Relaxed structures: P63/mmc NbSe2(0001) on P63/mmc Ti3AlC2(0001)

7 cells of NbSe2(0001) on 9 of Ti3AlC2(0001), with [1-540] along [11-20]; the film is strained by +0.3% and +0.3% in the plane and −0.2% along its normal. The learned potential PET-MAD placed the film on the substrate, for up to three pairs of terminations. DFT then relaxed up to 6 Å on each side of the interface, with the rest of the substrate held and the rest of the film rigid, and the same atoms of each slab alone.

The interface (18 Al, 36 C, 14 Nb, 28 Se and 54 Ti atoms), relaxed in r2SCAN+rVV10:
150
Lattice="9.2008 0 0 -4.6004 7.9681 0 0 0 43.2" pbc="T T F"
Al -1.53 2.654 7.58
Al 1.537 2.654 7.58
Al 4.604 2.654 7.58
Al -3.063 5.311 7.58
Al 0.004 5.311 7.58
Al 3.071 5.311 7.58
Al -4.597 7.967 7.58
Al -1.53 7.967 7.58
Al 1.537 7.967 7.58
Ti -0.001 1.77 9.819
Ti 3.066 1.77 9.819
Ti 6.133 1.77 9.819
Ti -1.535 4.426 9.819
Ti 1.532 4.426 9.819
Ti 4.599 4.426 9.819
Ti -3.068 7.082 9.819
Ti -0.001 7.082 9.819
Ti 3.066 7.082 9.819
C 1.533 0.884 10.908
C 4.599 0.884 10.908
C 7.667 0.884 10.908
C -0.001 3.54 10.908
C 3.066 3.54 10.908
C 6.133 3.54 10.908
C -1.534 6.196 10.908
C 1.533 6.196 10.908
C 4.599 6.196 10.908
Ti 3.065 0 12.188
Ti 6.132 0 12.188
Ti 9.199 0 12.188
Ti 1.532 2.656 12.188
Ti 4.599 2.656 12.188
Ti 7.666 2.656 12.188
Ti -0.002 5.312 12.188
Ti 3.065 5.312 12.188
Ti 6.132 5.312 12.188
C 0 1.771 13.477
C 3.067 1.771 13.477
C 6.134 1.771 13.477
C -1.534 4.427 13.477
C 1.533 4.427 13.477
C 4.6 4.427 13.477
C -3.067 7.083 13.477
C 0 7.083 13.477
C 3.067 7.083 13.477
Ti 1.534 0.885 14.555
Ti 4.6 0.885 14.555
Ti 7.667 0.885 14.555
Ti 0 3.541 14.555
Ti 3.067 3.541 14.555
Ti 6.134 3.541 14.555
Ti -1.534 6.197 14.555
Ti 1.533 6.197 14.555
Ti 4.6 6.197 14.555
Al 0 0 16.835
Al 3.067 0 16.835
Al 6.134 0 16.835
Al -1.534 2.656 16.835
Al 1.534 2.656 16.835
Al 4.6 2.656 16.835
Al -3.067 5.312 16.835
Al 0 5.312 16.835
Al 3.067 5.312 16.835
Ti 1.534 0.885 19.116
Ti 4.6 0.885 19.116
Ti 7.667 0.885 19.116
Ti 0 3.541 19.116
Ti 3.067 3.541 19.116
Ti 6.134 3.541 19.116
Ti -1.534 6.197 19.116
Ti 1.533 6.197 19.116
Ti 4.6 6.197 19.116
C 0 1.771 20.188
C 3.067 1.768 20.188
C 6.134 1.773 20.188
C -1.534 4.432 20.196
C 1.528 4.428 20.187
C 4.602 4.43 20.188
C -3.065 7.079 20.194
C -0.006 7.082 20.195
C 3.063 7.082 20.187
Ti -1.533 2.677 21.458
Ti 1.54 2.655 21.465
Ti 4.596 2.666 21.468
Ti -3.06 5.318 21.489
Ti -0.011 5.32 21.49
Ti 3.059 5.305 21.467
Ti -4.588 7.958 21.456
Ti -1.538 7.96 21.488
Ti 1.513 7.963 21.457
C 3.062 3.542 22.729
C 1.542 0.873 22.778
C 4.577 0.912 22.781
C 7.663 0.888 22.751
C 0.025 3.548 22.783
C 6.135 3.56 22.785
C 1.513 6.197 22.785
C 4.585 6.17 22.781
C -1.537 6.2 22.857
Ti -0.007 1.77 23.745
Ti 3.065 7.091 23.747
Ti 3.037 1.795 23.828
Ti 6.133 1.77 23.752
Ti 1.56 4.435 23.828
Ti 4.585 4.4 23.83
Ti -1.502 4.407 23.87
Ti -3.111 7.069 23.862
Ti -0.002 7.128 23.867
Se 3.039 3.539 25.932
Se 2.451 0.161 25.982
Se 6.261 4.729 25.976
Se 0.398 5.733 25.976
Se 5.67 1.211 26.122
Se -0.289 2.417 26.123
Se 3.725 6.978 26.134
Nb 1.744 2.048 27.738
Nb 4.98 3.169 27.732
Nb -0.951 4.324 27.728
Nb 2.388 5.404 27.738
Nb -3.49 6.599 27.733
Nb -0.252 7.661 27.731
Nb 7.637 0.884 27.794
Se 2.393 0.142 29.371
Se 5.631 1.261 29.384
Se -0.239 2.429 29.387
Se 3.038 3.537 29.389
Se 6.297 4.681 29.369
Se 0.411 5.79 29.37
Se 3.708 6.927 29.389
Se 0.413 0.516 32.393
Se 3.7 1.654 32.393
Se 6.986 2.792 32.393
Se 1.071 3.93 32.393
Se 4.357 5.069 32.393
Se -1.558 6.207 32.393
Se 1.728 7.345 32.393
Nb 7.644 0.894 34.038
Nb 1.729 2.033 34.038
Nb 5.015 3.171 34.038
Nb -0.899 4.309 34.038
Nb 2.387 5.447 34.038
Nb -3.528 6.586 34.038
Nb -0.242 7.724 34.038
Se 0.413 0.513 35.702
Se 3.699 1.651 35.702
Se 6.985 2.79 35.702
Se 1.07 3.928 35.702
Se 4.356 5.066 35.702
Se -1.559 6.204 35.702
Se 1.727 7.343 35.702

The strained slab of P63/mmc NbSe2(0001) alone (14 Nb and 28 Se atoms), relaxed in r2SCAN+rVV10:
42
Lattice="9.2008 0 0 -4.6004 7.9681 0 0 0 23.04" pbc="T T F"
Se 2.365 0.134 6.707
Se 5.652 1.272 6.708
Se -0.265 2.411 6.709
Se 3.022 3.549 6.704
Se 6.308 4.685 6.708
Se 0.395 5.827 6.705
Se 3.68 6.962 6.706
Nb 7.622 0.876 8.379
Nb 1.708 2.022 8.38
Nb 4.987 3.157 8.38
Nb -0.92 4.303 8.379
Nb 2.363 5.433 8.379
Nb -3.548 6.573 8.38
Nb -0.266 7.71 8.38
Se 2.367 0.125 10.031
Se 5.654 1.262 10.03
Se -0.262 2.401 10.028
Se 3.024 3.54 10.034
Se 6.311 4.675 10.03
Se 0.397 5.817 10.033
Se 3.683 6.952 10.031
Se 0.389 0.504 12.995
Se 3.674 1.642 12.995
Se 6.961 2.781 12.995
Se 1.046 3.919 12.995
Se 4.332 5.057 12.995
Se -1.583 6.196 12.995
Se 1.703 7.334 12.995
Nb 7.619 0.883 14.64
Nb 1.704 2.021 14.64
Nb 4.99 3.159 14.64
Nb -0.924 4.298 14.64
Nb 2.362 5.436 14.64
Nb -3.553 6.574 14.64
Nb -0.267 7.713 14.64
Se 0.388 0.501 16.303
Se 3.674 1.64 16.303
Se 6.96 2.778 16.303
Se 1.045 3.916 16.303
Se 4.331 5.055 16.303
Se -1.584 6.193 16.303
Se 1.702 7.331 16.303
